Relaxed structures from a DFT study of these cases:
- trihydrido(trimethylamine)aluminium adsorbed on methylated amorphous SiO2 (a model of SiOCH), with 2.8 Si-CH3 and 1.4 OH per nm²
- the reaction O-H* + AlH3(NMe3) → O-AlH2(NMe3)* + H2 (AlH3(NMe3) = trihydrido(trimethylamine)aluminium) on methylated amorphous SiO2 (a model of SiOCH), with 2.8 Si-CH3 and 1.4 OH per nm²
- the reaction AlH3(NMe3) → AlH3* + NMe3 (AlH3(NMe3) = trihydrido(trimethylamine)aluminium) on methylated amorphous SiO2 (a model of SiOCH), with 2.8 Si-CH3 and 1.4 OH per nm²

They can include metastable forms and reference structures, such as a clean host or a free molecule. Learned potentials proposed many of the starting structures, and made any amorphous part.

A slab (AlC7H32NO56Si29), relaxed in r2SCAN+rVV10 with the first 34 atoms held:
126
Lattice="12.0481 0 0 -0.1842 12.0409 0 0 0 30" pbc="T T F"
H 6.495 8.504 6
H 1.397 2.37 6.221
H 5.891 4.253 6.189
H 11.44 11.547 6.236
O 0.269 11.59 6.618
O 0.771 2.226 6.933
O 8.161 3.645 7.092
H 10.634 4.226 7.212
Si 6.606 3.958 7.436
Si 6.571 8.685 7.449
Si 0.771 0.764 7.654
O 7.192 10.182 7.744
H 2.94 4.14 7.884
Si 9.444 3.98 8.027
O 5.941 2.668 8.148
O 7.549 7.546 8.092
O 5.076 8.57 8.086
O 2.237 0.405 8.21
O 6.488 5.182 8.481
O 9.145 0.083 8.704
O 11.695 0.874 8.784
O 9.067 5.368 8.81
O 3.884 10.753 8.875
O 9.703 2.679 8.951
Si 7.654 6.183 8.968
Si 7.948 10.878 9
Si 3.326 0.06 9.346
Si 10.2 1.178 9.301
Si 4.285 9.267 9.312
O 8.806 9.659 9.647
O 2.968 8.441 9.835
O 6.863 11.426 10.101
O 5.329 9.28 10.562
O 2.308 11.819 10.685
Si 3.019 4.298 9.333
O 3.02 5.893 9.468
O 4.474 1.163 9.663
Si 5.37 2.513 9.672
O 4.387 3.743 9.992
O 1.806 3.603 10.159
O 7.302 6.465 10.514
Si 2.851 7.023 10.58
O 6.538 2.62 10.815
O 10.326 1.086 10.904
Si 9.204 9.474 11.21
O 1.411 6.788 11.287
O 11.729 3.253 11.549
O 10.687 10.015 11.458
O 4.135 7.034 11.585
Si 1.299 3.319 11.674
O 9.02 7.961 11.718
Si 7.099 11.465 11.714
Si 10.47 2.324 11.937
O 9.044 3.151 11.877
Si 4.972 8.4 11.917
Si 7.584 2.407 12.042
Si 7.673 7.087 11.951
Si 1.999 0.297 12.128
O 7.945 0.842 12.064
O 8.175 10.343 12.093
O 1.973 1.932 12.224
O 0.306 11.844 12.32
O 6.411 7.966 12.517
O 1.68 4.577 12.655
O 5.868 11.279 12.748
Si 1.151 6.128 12.754
Si 11.433 10.605 12.763
O 3.987 9.253 12.871
O 7.988 5.953 13.03
O 11.687 6.146 13.34
O 0.299 9.371 13.262
O 2.729 11.618 13.258
O 10.762 1.81 13.427
O 7.076 2.744 13.546
H 9.23 3.9 13.742
O 1.925 7.176 13.742
O 10.374 11.224 13.836
Si 3.352 10.281 13.95
Si 1.13 8.489 14.339
Si 5.968 11.25 14.412
Si 10.335 0.667 14.5
O 9.159 4.28 14.628
Si 8.491 5.773 14.572
H 7.044 9.107 14.701
H 8.269 10.366 14.728
O 8.795 1.01 14.857
Si 7.399 1.863 14.92
Si 11.285 6.503 14.922
O 9.693 6.823 14.932
O 2.268 9.501 14.88
O 4.52 10.741 14.947
O 6.237 0.727 14.954
C 7.262 10.117 15.051
H 3.344 1.401 15.26
H 1.6 1.756 15.395
H 6.219 5.472 15.435
O 0.038 7.882 15.362
H 11.46 4.184 15.707
C 7.094 6.053 15.729
H 6.818 7.109 15.708
O 11.299 0.662 15.781
C 2.58 1.923 15.843
H 2.795 2.992 15.853
C 11.826 5.155 16.039
H 0.869 5.123 16.089
H 7.231 10.118 16.143
H 11.381 1.379 16.446
C 7.261 2.779 16.503
H 6.362 3.394 16.538
H 8.127 3.403 16.702
H 2.818 11.449 16.722
H 7.354 5.802 16.758
H 1.085 11.87 16.753
H 11.473 5.319 17.059
H 4.655 1.052 17.225
N 2.57 1.418 17.236
C 2.045 12.016 17.245
H 7.184 2.03 17.296
H 11.91 2.286 17.577
C 3.918 1.596 17.823
H 4.165 2.656 17.836
H 1.875 3.935 18.272
H 1.98 11.676 18.278
Al 1.268 2.459 18.369
H 3.914 1.217 18.844
H 1.341 1.687 19.763

A slab (AlC7H32NO56Si29), relaxed in r2SCAN+rVV10 with the first 34 atoms held:
126
Lattice="12.0481 0 0 -0.1842 12.0409 0 0 0 30" pbc="T T F"
H 6.495 8.504 6
H 1.397 2.37 6.221
H 5.891 4.253 6.189
H 11.44 11.547 6.236
O 0.269 11.59 6.618
O 0.771 2.226 6.933
O 8.161 3.645 7.092
H 10.634 4.226 7.212
Si 6.606 3.958 7.436
Si 6.571 8.685 7.449
Si 0.771 0.764 7.654
O 7.192 10.182 7.744
H 2.94 4.14 7.884
Si 9.444 3.98 8.027
O 5.941 2.668 8.148
O 7.549 7.546 8.092
O 5.076 8.57 8.086
O 2.237 0.405 8.21
O 6.488 5.182 8.481
O 9.145 0.083 8.704
O 11.695 0.874 8.784
O 9.067 5.368 8.81
O 3.884 10.753 8.875
O 9.703 2.679 8.951
Si 7.654 6.183 8.968
Si 7.948 10.878 9
Si 3.326 0.06 9.346
Si 10.2 1.178 9.301
Si 4.285 9.267 9.312
O 8.806 9.659 9.647
O 2.968 8.441 9.835
O 6.863 11.426 10.101
O 5.329 9.28 10.562
O 2.308 11.819 10.685
Si 3.014 4.297 9.331
O 3.01 5.892 9.468
O 4.472 1.164 9.663
Si 5.366 2.515 9.669
O 4.383 3.746 9.99
O 1.804 3.595 10.156
O 7.306 6.464 10.515
Si 2.849 7.023 10.579
O 6.537 2.631 10.807
O 10.323 1.086 10.903
Si 9.2 9.484 11.214
O 1.407 6.789 11.287
O 11.727 3.253 11.544
O 10.676 10.033 11.488
O 4.136 7.031 11.581
Si 1.297 3.312 11.67
O 9.019 7.969 11.72
Si 7.093 11.471 11.714
Si 10.465 2.327 11.934
O 9.041 3.157 11.876
Si 4.971 8.399 11.916
Si 7.577 2.415 12.035
Si 7.676 7.091 11.951
Si 2.002 0.29 12.132
O 7.935 0.851 12.055
O 8.172 10.352 12.098
O 1.969 1.926 12.225
O 0.311 11.833 12.335
O 6.41 7.963 12.517
O 1.679 4.571 12.649
Si 1.149 6.121 12.749
O 5.863 11.282 12.744
Si 11.432 10.606 12.795
O 3.984 9.249 12.866
O 8.001 5.959 13.031
O 11.684 6.131 13.341
O 0.276 9.355 13.288
O 2.732 11.611 13.261
O 10.758 1.814 13.422
O 7.056 2.759 13.533
H 9.219 3.887 13.74
O 1.922 7.162 13.743
O 10.411 11.239 13.901
Si 3.353 10.272 13.957
Si 1.131 8.475 14.351
Si 5.962 11.257 14.41
Si 10.319 0.7 14.517
O 9.154 4.27 14.626
Si 8.492 5.765 14.573
H 7.05 9.125 14.71
H 8.272 10.389 14.727
O 8.761 1.013 14.812
O 6.209 0.739 14.94
Si 7.374 1.869 14.903
Si 11.293 6.48 14.923
O 2.273 9.482 14.875
O 4.525 10.73 14.943
O 9.702 6.799 14.957
C 7.266 10.138 15.052
H 1.853 1.463 15.418
H 6.216 5.468 15.418
O 0.051 7.847 15.379
H 3.535 0.915 15.651
H 11.43 4.155 15.729
C 7.088 6.05 15.721
H 6.81 7.106 15.694
H 3.139 2.647 15.757
O 11.164 0.919 15.865
C 2.78 1.633 15.966
H 0.894 5.054 15.976
C 11.851 5.115 16.024
H 7.232 10.146 16.144
H 11.786 0.227 16.191
C 7.242 2.776 16.493
H 6.339 3.386 16.536
H 8.105 3.402 16.696
H 0.619 11.368 16.697
H 7.337 5.801 16.753
H 11.58 5.314 17.063
H 7.169 2.019 17.278
H 0.576 2.268 17.286
N 2.524 1.473 17.415
H 1.843 3.464 17.656
H 3.072 10.781 17.665
H 4.542 1.032 17.808
C 1.493 2.444 17.846
Al 1.735 11.624 17.847
H 4.107 2.753 18.003
C 3.776 1.721 18.16
H 1.301 2.312 18.909
H 3.601 1.556 19.223
H 1.139 11.814 19.317

A slab (AlC7H32NO56Si29), relaxed in r2SCAN+rVV10 with the first 34 atoms held:
126
Lattice="12.0481 0 0 -0.1842 12.0409 0 0 0 30" pbc="T T F"
H 6.495 8.504 6
H 1.397 2.37 6.221
H 5.891 4.253 6.189
H 11.44 11.547 6.236
O 0.269 11.59 6.618
O 0.771 2.226 6.933
O 8.161 3.645 7.092
H 10.634 4.226 7.212
Si 6.606 3.958 7.436
Si 6.571 8.685 7.449
Si 0.771 0.764 7.654
O 7.192 10.182 7.744
H 2.94 4.14 7.884
Si 9.444 3.98 8.027
O 5.941 2.668 8.148
O 7.549 7.546 8.092
O 5.076 8.57 8.086
O 2.237 0.405 8.21
O 6.488 5.182 8.481
O 9.145 0.083 8.704
O 11.695 0.874 8.784
O 9.067 5.368 8.81
O 3.884 10.753 8.875
O 9.703 2.679 8.951
Si 7.654 6.183 8.968
Si 7.948 10.878 9
Si 3.326 0.06 9.346
Si 10.2 1.178 9.301
Si 4.285 9.267 9.312
O 8.806 9.659 9.647
O 2.968 8.441 9.835
O 6.863 11.426 10.101
O 5.329 9.28 10.562
O 2.308 11.819 10.685
Si 3.014 4.298 9.333
O 3.002 5.892 9.479
O 4.473 1.164 9.663
Si 5.368 2.515 9.671
O 4.384 3.746 9.989
O 1.802 3.598 10.157
O 7.299 6.466 10.513
Si 2.85 7.027 10.588
O 6.538 2.626 10.812
O 10.331 1.089 10.905
Si 9.209 9.472 11.206
O 1.414 6.804 11.315
O 10.7 10.001 11.444
O 11.728 3.264 11.554
O 4.138 7.035 11.587
Si 1.3 3.317 11.674
O 9.019 7.96 11.719
Si 7.103 11.463 11.714
Si 10.473 2.328 11.938
O 9.046 3.152 11.878
Si 7.669 7.091 11.949
Si 4.97 8.405 11.919
Si 7.582 2.411 12.039
Si 2.01 0.294 12.134
O 7.939 0.845 12.063
O 8.19 10.349 12.09
O 1.965 1.928 12.216
O 0.325 11.817 12.337
O 6.411 7.972 12.518
O 1.69 4.576 12.653
O 5.879 11.258 12.748
Si 1.167 6.123 12.774
Si 11.432 10.589 12.756
O 3.976 9.254 12.865
O 7.98 5.953 13.027
O 0.267 9.338 13.276
O 2.755 11.629 13.258
O 10.773 1.811 13.427
O 11.71 6.132 13.386
O 7.077 2.755 13.542
H 9.229 3.896 13.757
O 1.93 7.172 13.774
O 10.354 11.218 13.805
Si 3.366 10.292 13.955
Si 1.145 8.498 14.344
Si 5.981 11.239 14.413
Si 10.326 0.662 14.479
O 9.172 4.296 14.634
Si 8.491 5.782 14.565
H 7.095 9.109 14.678
O 8.794 1.023 14.841
H 8.296 10.388 14.762
O 6.246 0.718 14.938
Si 7.391 1.863 14.91
Si 11.276 6.492 14.949
O 9.696 6.836 14.908
O 2.27 9.516 14.873
O 4.545 10.711 14.95
C 7.285 10.116 15.054
O 0.053 7.884 15.399
H 6.238 5.462 15.469
C 7.105 6.066 15.735
H 6.81 7.116 15.692
O 11.24 0.715 15.811
H 11.427 4.202 15.835
H 11.44 11.879 16.034
C 11.797 5.184 16.127
H 7.224 10.089 16.145
H 0.839 5.152 16.182
H 11.754 10.385 16.282
C 7.244 2.772 16.497
H 6.32 3.349 16.543
H 8.087 3.427 16.691
H 7.387 5.845 16.765
H 11.425 5.419 17.127
H 7.196 2.015 17.284
Al 11.601 9.139 17.311
H 10.255 8.275 17.38
H 9.822 11.635 17.737
H 0.902 8.605 17.985
H 0.248 0.03 18.24
H 9.007 10.222 18.444
C 9.741 11.007 18.623
N 11.047 10.383 18.905
C 0.017 11.426 19.116
H 0.987 10.951 19.262
H 9.421 11.623 19.471
H 10.212 8.753 19.927
H 11.817 12.033 19.994
C 10.942 9.542 20.108
H -0.138 9.088 20.311
H 10.627 10.141 20.97

A slab (AlC7H32NO56Si29), relaxed in r2SCAN+rVV10 with the first 34 atoms held:
126
Lattice="12.0481 0 0 -0.1842 12.0409 0 0 0 30" pbc="T T F"
H 6.495 8.504 6
H 1.397 2.37 6.221
H 5.891 4.253 6.189
H 11.44 11.547 6.236
O 0.269 11.59 6.618
O 0.771 2.226 6.933
O 8.161 3.645 7.092
H 10.634 4.226 7.212
Si 6.606 3.958 7.436
Si 6.571 8.685 7.449
Si 0.771 0.764 7.654
O 7.192 10.182 7.744
H 2.94 4.14 7.884
Si 9.444 3.98 8.027
O 5.941 2.668 8.148
O 7.549 7.546 8.092
O 5.076 8.57 8.086
O 2.237 0.405 8.21
O 6.488 5.182 8.481
O 9.145 0.083 8.704
O 11.695 0.874 8.784
O 9.067 5.368 8.81
O 3.884 10.753 8.875
O 9.703 2.679 8.951
Si 7.654 6.183 8.968
Si 7.948 10.878 9
Si 3.326 0.06 9.346
Si 10.2 1.178 9.301
Si 4.285 9.267 9.312
O 8.806 9.659 9.647
O 2.968 8.441 9.835
O 6.863 11.426 10.101
O 5.329 9.28 10.562
O 2.308 11.819 10.685
Si 3.017 4.297 9.329
O 3.016 5.892 9.463
O 4.472 1.164 9.66
Si 5.365 2.514 9.667
O 4.385 3.746 9.99
O 1.806 3.592 10.147
O 7.308 6.457 10.517
Si 2.851 7.022 10.575
O 6.536 2.621 10.803
O 10.324 1.093 10.904
Si 9.201 9.481 11.215
O 1.405 6.787 11.275
O 11.724 3.273 11.529
O 10.677 10.024 11.501
O 4.135 7.029 11.579
Si 1.298 3.312 11.661
O 9.018 7.967 11.717
Si 7.089 11.468 11.715
Si 10.462 2.351 11.914
O 9.03 3.162 11.867
Si 4.968 8.399 11.917
Si 7.571 2.412 12.034
Si 7.675 7.089 11.952
Si 2.002 0.283 12.137
O 7.934 0.848 12.07
O 8.172 10.351 12.095
O 1.95 1.92 12.213
O 0.315 11.812 12.348
O 6.408 7.958 12.515
O 1.688 4.572 12.636
Si 1.156 6.121 12.739
O 5.857 11.271 12.738
Si 11.423 10.599 12.814
O 3.982 9.246 12.867
O 8.008 5.965 13.039
O 11.691 6.11 13.333
O 2.735 11.604 13.26
O 10.76 1.842 13.408
O 0.228 9.342 13.35
O 7.052 2.769 13.529
H 9.178 3.875 13.744
O 1.919 7.172 13.727
O 10.375 11.262 13.883
Si 3.353 10.27 13.962
Si 1.127 8.467 14.379
Si 5.962 11.242 14.406
Si 10.292 0.716 14.468
O 9.147 4.263 14.629
Si 8.498 5.767 14.58
H 7.067 9.117 14.655
O 8.774 1.077 14.843
H 8.279 10.39 14.751
O 6.224 0.726 14.92
Si 7.349 1.885 14.906
Si 11.31 6.43 14.919
O 2.282 9.468 14.883
O 4.53 10.712 14.949
O 9.725 6.777 14.973
C 7.267 10.12 15.036
H 6.225 5.482 15.443
O 0.089 7.77 15.41
H 11.47 4.083 15.579
C 7.099 6.067 15.731
H 6.825 7.124 15.691
O 11.267 0.838 15.782
C 11.831 5.024 15.992
H 0.873 4.989 16.058
H 7.218 10.099 16.127
H 11.278 1.667 16.271
C 7.175 2.785 16.493
H 6.235 3.335 16.54
H 0.107 10.493 16.47
H 7.998 3.464 16.698
H 7.353 5.83 16.765
H 11.438 5.133 17.005
H 9.521 11.121 17.098
H 7.149 2.021 17.274
Al 11.101 11.301 17.366
H 11.289 8.285 17.562
H 9.627 8.727 17.978
H 11.763 0.466 18.333
C 10.634 8.593 18.374
H 1.082 9.414 18.585
N 11.113 9.875 18.913
H 10.622 7.826 19.159
C 0.442 9.726 19.409
H 9.223 10.449 19.607
H 0.791 10.688 19.783
C 10.231 10.324 20
H 0.486 8.982 20.214
H 10.585 11.284 20.373
H 10.218 9.593 20.817

A slab (AlC7H32NO56Si29), relaxed in r2SCAN+rVV10 with the first 34 atoms held:
126
Lattice="12.0481 0 0 -0.1842 12.0409 0 0 0 30" pbc="T T F"
H 6.495 8.504 6
H 1.397 2.37 6.221
H 5.891 4.253 6.189
H 11.44 11.547 6.236
O 0.269 11.59 6.618
O 0.771 2.226 6.933
O 8.161 3.645 7.092
H 10.634 4.226 7.212
Si 6.606 3.958 7.436
Si 6.571 8.685 7.449
Si 0.771 0.764 7.654
O 7.192 10.182 7.744
H 2.94 4.14 7.884
Si 9.444 3.98 8.027
O 5.941 2.668 8.148
O 7.549 7.546 8.092
O 5.076 8.57 8.086
O 2.237 0.405 8.21
O 6.488 5.182 8.481
O 9.145 0.083 8.704
O 11.695 0.874 8.784
O 9.067 5.368 8.81
O 3.884 10.753 8.875
O 9.703 2.679 8.951
Si 7.654 6.183 8.968
Si 7.948 10.878 9
Si 3.326 0.06 9.346
Si 10.2 1.178 9.301
Si 4.285 9.267 9.312
O 8.806 9.659 9.647
O 2.968 8.441 9.835
O 6.863 11.426 10.101
O 5.329 9.28 10.562
O 2.308 11.819 10.685
Si 3.016 4.305 9.33
O 3.009 5.9 9.471
O 4.472 1.165 9.66
Si 5.366 2.515 9.673
O 4.384 3.749 9.987
O 1.799 3.616 10.151
O 7.301 6.466 10.513
Si 2.844 7.026 10.588
O 6.525 2.618 10.827
O 10.335 1.098 10.9
Si 9.201 9.481 11.214
O 1.411 6.786 11.315
O 11.725 3.29 11.535
O 10.676 10.034 11.487
O 4.133 7.035 11.587
Si 1.298 3.327 11.665
O 9.021 7.965 11.716
Si 7.1 11.472 11.714
O 9.033 3.171 11.85
Si 10.464 2.357 11.908
Si 7.673 7.092 11.946
Si 4.971 8.4 11.916
Si 7.585 2.406 12.042
Si 2.004 0.302 12.128
O 7.961 0.844 12.051
O 8.167 10.342 12.097
O 1.961 1.934 12.19
O 0.314 11.842 12.334
O 6.411 7.967 12.515
O 1.703 4.571 12.659
Si 1.173 6.118 12.787
Si 11.438 10.612 12.788
O 5.874 11.299 12.755
O 3.989 9.256 12.869
O 7.991 5.959 13.026
O 0.29 9.363 13.278
O 2.733 11.619 13.256
O 10.746 1.839 13.393
O 11.723 6.101 13.417
O 7.111 2.72 13.562
H 9.242 3.912 13.748
O 1.941 7.186 13.759
Si 3.36 10.289 13.947
O 10.414 11.246 13.893
Si 1.141 8.495 14.352
Si 5.985 11.237 14.417
Si 10.369 0.718 14.496
O 9.189 4.31 14.627
Si 8.501 5.794 14.565
H 7.075 9.083 14.636
H 3.837 2.154 14.705
H 8.282 10.359 14.736
O 8.826 0.985 14.881
Si 7.43 1.841 14.935
O 9.693 6.858 14.922
O 2.271 9.519 14.886
O 4.534 10.729 14.946
O 6.29 0.691 15.006
Si 11.283 6.517 14.97
C 7.272 10.081 15.028
H 1.164 2.486 15.14
O 0.057 7.89 15.388
H 6.242 5.447 15.451
H 0.021 1.567 15.581
Al 2.685 2.792 15.593
C 7.103 6.058 15.727
H 6.797 7.105 15.69
O 11.333 0.943 15.776
H 11.317 4.258 15.946
H 7.22 10.041 16.119
H 2.914 4.264 16.184
C 11.722 5.234 16.209
H 0.76 5.154 16.298
H 3.067 11.943 16.323
C 7.312 2.787 16.504
H 6.411 3.4 16.534
H 1.499 0.148 16.552
H 8.179 3.418 16.672
H 7.377 5.83 16.758
C 2.483 0.262 17.003
H 4.816 1.442 17.169
H 11.328 5.528 17.185
N 2.737 1.69 17.297
H 7.252 2.055 17.314
H 0.731 2.073 17.81
C 4.087 1.826 17.881
H 2.338 11.719 17.929
H 4.29 2.879 18.078
C 1.723 2.195 18.245
H 1.906 3.252 18.435
H 4.153 1.259 18.816
H 1.775 1.636 19.184

A slab (AlC7H32NO56Si29), relaxed in r2SCAN+rVV10 with the first 34 atoms held:
126
Lattice="12.0481 0 0 -0.1842 12.0409 0 0 0 30" pbc="T T F"
H 6.495 8.504 6
H 1.397 2.37 6.221
H 5.891 4.253 6.189
H 11.44 11.547 6.236
O 0.269 11.59 6.618
O 0.771 2.226 6.933
O 8.161 3.645 7.092
H 10.634 4.226 7.212
Si 6.606 3.958 7.436
Si 6.571 8.685 7.449
Si 0.771 0.764 7.654
O 7.192 10.182 7.744
H 2.94 4.14 7.884
Si 9.444 3.98 8.027
O 5.941 2.668 8.148
O 7.549 7.546 8.092
O 5.076 8.57 8.086
O 2.237 0.405 8.21
O 6.488 5.182 8.481
O 9.145 0.083 8.704
O 11.695 0.874 8.784
O 9.067 5.368 8.81
O 3.884 10.753 8.875
O 9.703 2.679 8.951
Si 7.654 6.183 8.968
Si 7.948 10.878 9
Si 3.326 0.06 9.346
Si 10.2 1.178 9.301
Si 4.285 9.267 9.312
O 8.806 9.659 9.647
O 2.968 8.441 9.835
O 6.863 11.426 10.101
O 5.329 9.28 10.562
O 2.308 11.819 10.685
Si 3.004 4.291 9.335
O 3.004 5.886 9.474
O 4.476 1.161 9.662
Si 5.367 2.514 9.669
O 4.373 3.737 9.993
O 1.787 3.594 10.159
O 7.308 6.464 10.516
Si 2.848 7.023 10.58
O 6.543 2.631 10.8
O 10.302 1.064 10.9
Si 9.205 9.492 11.214
O 1.406 6.791 11.291
O 10.685 10.029 11.483
O 11.721 3.204 11.585
O 4.134 7.033 11.583
Si 1.288 3.299 11.675
O 9.019 7.978 11.722
Si 7.088 11.473 11.713
O 9.046 3.136 11.898
Si 7.678 7.097 11.948
Si 4.969 8.401 11.918
Si 10.454 2.27 11.972
Si 7.57 2.423 12.043
Si 2.013 0.291 12.134
O 7.905 0.853 12.094
O 8.178 10.362 12.098
O 1.986 1.927 12.231
O 0.323 11.835 12.325
O 6.409 7.962 12.516
O 1.668 4.567 12.65
O 5.848 11.262 12.728
Si 1.151 6.118 12.751
Si 11.443 10.612 12.786
O 3.982 9.246 12.875
O 8.015 5.972 13.034
O 0.297 9.358 13.276
O 2.739 11.613 13.266
O 10.725 1.718 13.436
O 11.688 6.128 13.353
O 7.028 2.801 13.526
O 1.926 7.159 13.746
H 9.202 3.877 13.785
O 10.431 11.225 13.899
Si 3.36 10.279 13.963
Si 1.145 8.482 14.342
Si 5.962 11.262 14.389
H 7.132 9.152 14.535
Si 10.318 0.641 14.648
Si 8.495 5.79 14.578
O 9.144 4.292 14.657
H 8.283 10.455 14.795
O 6.25 0.737 14.912
O 8.794 1.184 14.89
Si 7.351 1.93 14.907
Si 11.301 6.487 14.929
O 2.282 9.485 14.887
O 4.538 10.727 14.949
O 9.711 6.818 14.972
C 7.268 10.126 15.006
H 0.145 1.856 15.342
H 6.207 5.548 15.417
O 0.064 7.857 15.378
O 11.573 1.192 15.661
C 7.089 6.115 15.715
H 6.834 7.176 15.667
H 11.313 4.205 15.836
H 0.863 4.982 15.974
C 11.832 5.135 16.062
H 7.14 10.003 16.084
H 9.889 11.759 16.055
C 7.095 2.844 16.48
H 6.17 3.421 16.469
H 9.534 9.487 16.585
H 7.926 3.498 16.725
H 7.325 5.874 16.752
H 11.625 5.399 17.102
H 0.412 11.199 17.108
Al 11.311 0.024 17.217
H 7.001 2.091 17.267
H 11.067 9.01 17.319
C 10.05 9.33 17.531
H 8.206 11.263 17.64
H 9.526 8.553 18.101
H 11.037 1.153 18.316
N 10.085 10.592 18.295
C 8.717 11.054 18.579
H 8.159 10.29 19.133
H 8.765 11.97 19.166
H 11.824 10.051 19.333
C 10.812 10.383 19.558
H 10.856 11.324 20.105
H 10.307 9.627 20.169

A slab (C4H20O56Si29), relaxed in r2SCAN+rVV10 with the first 34 atoms held:
109
Lattice="12.0481 0 0 -0.1842 12.0409 0 0 0 30" pbc="T T F"
H 6.495 8.504 6
H 1.397 2.37 6.221
H 5.891 4.253 6.189
H 11.44 11.547 6.236
O 0.269 11.59 6.618
O 0.771 2.226 6.933
O 8.161 3.645 7.092
H 10.634 4.226 7.212
Si 6.606 3.958 7.436
Si 6.571 8.685 7.449
Si 0.771 0.764 7.654
O 7.192 10.182 7.744
H 2.94 4.14 7.884
Si 9.444 3.98 8.027
O 5.941 2.668 8.148
O 7.549 7.546 8.092
O 5.076 8.57 8.086
O 2.237 0.405 8.21
O 6.488 5.182 8.481
O 9.145 0.083 8.704
O 11.695 0.874 8.784
O 9.067 5.368 8.81
O 3.884 10.753 8.875
O 9.703 2.679 8.951
Si 7.654 6.183 8.968
Si 7.948 10.878 9
Si 3.326 0.06 9.346
Si 10.2 1.178 9.301
Si 4.285 9.267 9.312
O 8.806 9.659 9.647
O 2.968 8.441 9.835
O 6.863 11.426 10.101
O 5.329 9.28 10.562
O 2.308 11.819 10.685
Si 3.015 4.298 9.331
O 3.014 5.893 9.469
O 4.473 1.163 9.661
Si 5.366 2.514 9.669
O 4.384 3.745 9.99
O 1.801 3.6 10.151
O 7.306 6.463 10.516
Si 2.851 7.024 10.581
O 6.536 2.624 10.809
O 10.323 1.086 10.904
Si 9.204 9.48 11.212
O 1.408 6.793 11.289
O 11.727 3.259 11.542
O 10.684 10.023 11.476
O 4.136 7.033 11.584
Si 1.299 3.315 11.667
O 9.019 7.967 11.72
Si 7.094 11.466 11.714
Si 10.466 2.333 11.926
O 9.039 3.156 11.867
Si 4.968 8.403 11.919
Si 7.579 2.412 12.036
Si 7.674 7.091 11.952
Si 2.005 0.293 12.133
O 7.934 0.846 12.069
O 8.179 10.352 12.095
O 1.966 1.928 12.213
O 0.312 11.834 12.33
O 6.409 7.964 12.517
O 1.682 4.575 12.645
O 5.864 11.263 12.741
Si 1.156 6.123 12.752
Si 11.436 10.603 12.781
O 3.977 9.249 12.87
O 8.001 5.96 13.034
O 0.277 9.355 13.286
O 2.735 11.615 13.259
O 10.754 1.819 13.418
O 11.692 6.13 13.35
O 7.075 2.762 13.538
O 1.927 7.17 13.744
H 9.214 3.886 13.752
O 10.393 11.234 13.87
Si 3.352 10.28 13.96
Si 1.134 8.48 14.35
Si 5.964 11.244 14.407
Si 10.319 0.685 14.491
O 9.165 4.278 14.634
Si 8.496 5.772 14.575
H 7.059 9.113 14.702
H 8.277 10.378 14.72
O 6.23 0.726 14.923
O 8.784 1.029 14.856
Si 7.375 1.868 14.908
Si 11.297 6.486 14.928
O 2.266 9.496 14.883
O 4.531 10.716 14.949
O 9.706 6.808 14.956
C 7.273 10.126 15.046
H 6.222 5.473 15.429
O 0.056 7.853 15.381
H 11.462 4.163 15.684
C 7.095 6.055 15.726
H 6.819 7.111 15.7
O 11.264 0.746 15.803
C 11.833 5.122 16.043
H 0.876 5.087 16.086
H 7.243 10.13 16.139
H 11.215 1.526 16.358
C 7.216 2.776 16.492
H 6.303 3.371 16.522
H 8.066 3.419 16.702
H 7.349 5.806 16.757
H 11.468 5.284 17.059
H 7.139 2.022 17.279
